Relaxed structures: Ag(001) on ZnTiO3(10−14) (ilmenite structure)

The metal film is strained to fit the substrate, and the learned potential PET-MAD placed it. DFT then relaxed the substrate's upper half and the film's two nearest planes, with the rest of the film rigid.

The substrate's slab alone (48 O, 16 Ti and 16 Zn atoms), relaxed in r2SCAN+rVV10:
80
Lattice="-8.9976 0 0 -3.3072 -8.3677 0 0 0 29.6947" pbc="T T F"
O -3.957 -4.591 5.5
O -6.802 -0.407 5.5
O -10.509 -6.246 6.19
O -6.667 -5.399 6.198
O -4.356 -2.062 6.19
O -0.514 -1.215 6.198
Ti -11.608 -8.197 6.454
Ti -5.455 -4.013 6.454
Zn -8.623 -6.016 6.655
Zn -2.47 -1.832 6.655
Ti -2.854 -5.191 6.8
Ti -5.7 -1.007 6.8
Zn -5.89 -7.007 7.048
O -3.925 -6.884 7.012
Zn -8.736 -2.823 7.048
O -6.77 -2.7 7.012
O -7.93 -7.768 7.207
O -1.778 -3.585 7.207
O -4.551 -4.4 7.992
O -7.396 -0.216 7.992
O -8.632 -4.707 8.17
O -2.479 -0.523 8.17
O -2.322 -5.554 8.869
O -5.168 -1.37 8.869
O -6.362 -6.394 8.982
O -9.208 -2.211 8.982
Ti -7.488 -8.191 9.166
Ti -10.333 -4.007 9.166
Zn -4.381 -6.072 9.307
Zn -7.226 -1.888 9.307
Zn -10.664 -7.312 9.562
Zn -4.511 -3.128 9.562
Ti -7.639 -5.218 9.673
Ti -1.487 -1.034 9.673
O -8.716 -6.983 9.889
O -2.563 -2.799 9.889
O -3.767 -7.856 9.955
O -6.612 -3.672 9.955
O -9.285 -4.438 10.688
O -3.132 -0.254 10.688
O -4.396 -4.826 10.913
O -7.241 -0.642 10.913
O -7.076 -5.631 11.619
O -0.923 -1.447 11.619
O -11.132 -6.493 11.696
O -4.98 -2.309 11.696
Ti -12.204 -8.265 11.91
Ti -6.052 -4.082 11.91
Zn -9.183 -6.172 12.02
Zn -3.031 -1.988 12.02
Zn -6.465 -7.417 12.266
Zn -9.31 -3.233 12.266
Ti -3.355 -5.287 12.426
Ti -6.201 -1.104 12.426
O -4.487 -7.084 12.594
O -7.332 -2.9 12.594
O -8.519 -7.922 12.718
O -2.367 -3.739 12.718
O -5.067 -4.59 13.418
O -7.912 -0.406 13.418
O -9.14 -4.896 13.589
O -2.987 -0.712 13.589
O -2.918 -5.71 14.378
O -5.763 -1.526 14.378
Zn -4.96 -6.473 14.531
Zn -7.805 -2.289 14.531
O -6.923 -6.593 14.578
O -9.768 -2.41 14.578
Ti -7.993 -8.285 14.785
Ti -1.84 -4.102 14.785
Zn -11.226 -7.464 14.933
Zn -5.073 -3.28 14.933
Ti -8.237 -5.281 15.129
Ti -2.085 -1.097 15.129
O -4.183 -8.078 15.386
O -9.339 -7.234 15.395
O -7.028 -3.894 15.386
O -3.187 -3.05 15.395
O -9.735 -4.705 16.084
O -3.583 -0.521 16.084

The strained film alone (36 Ag atoms), relaxed in r2SCAN+rVV10:
36
Lattice="-8.9976 0 0 -3.3072 -8.3677 0 0 0 29.6947" pbc="T T F"
Ag -9.423 -7.498 18.309
Ag -6.424 -7.498 18.309
Ag -3.425 -7.498 18.309
Ag -9.32 -4.708 18.309
Ag -6.321 -4.708 18.309
Ag -3.322 -4.708 18.309
Ag -9.218 -1.919 18.309
Ag -6.218 -1.919 18.309
Ag -3.219 -1.919 18.309
Ag -10.87 -6.105 20.332
Ag -7.871 -6.105 20.332
Ag -4.871 -6.105 20.332
Ag -7.768 -3.315 20.332
Ag -4.769 -3.315 20.332
Ag -1.769 -3.315 20.332
Ag -7.665 -0.526 20.332
Ag -4.666 -0.526 20.332
Ag -1.667 -0.526 20.332
Ag -9.422 -7.499 22.408
Ag -6.423 -7.499 22.408
Ag -3.423 -7.499 22.408
Ag -9.319 -4.71 22.408
Ag -6.32 -4.71 22.408
Ag -3.321 -4.71 22.408
Ag -9.216 -1.92 22.408
Ag -6.217 -1.92 22.408
Ag -3.218 -1.92 22.408
Ag -10.87 -6.104 24.445
Ag -7.871 -6.104 24.445
Ag -4.872 -6.104 24.445
Ag -7.768 -3.315 24.445
Ag -4.769 -3.315 24.445
Ag -1.77 -3.315 24.445
Ag -7.666 -0.526 24.445
Ag -4.666 -0.526 24.445
Ag -1.667 -0.526 24.445
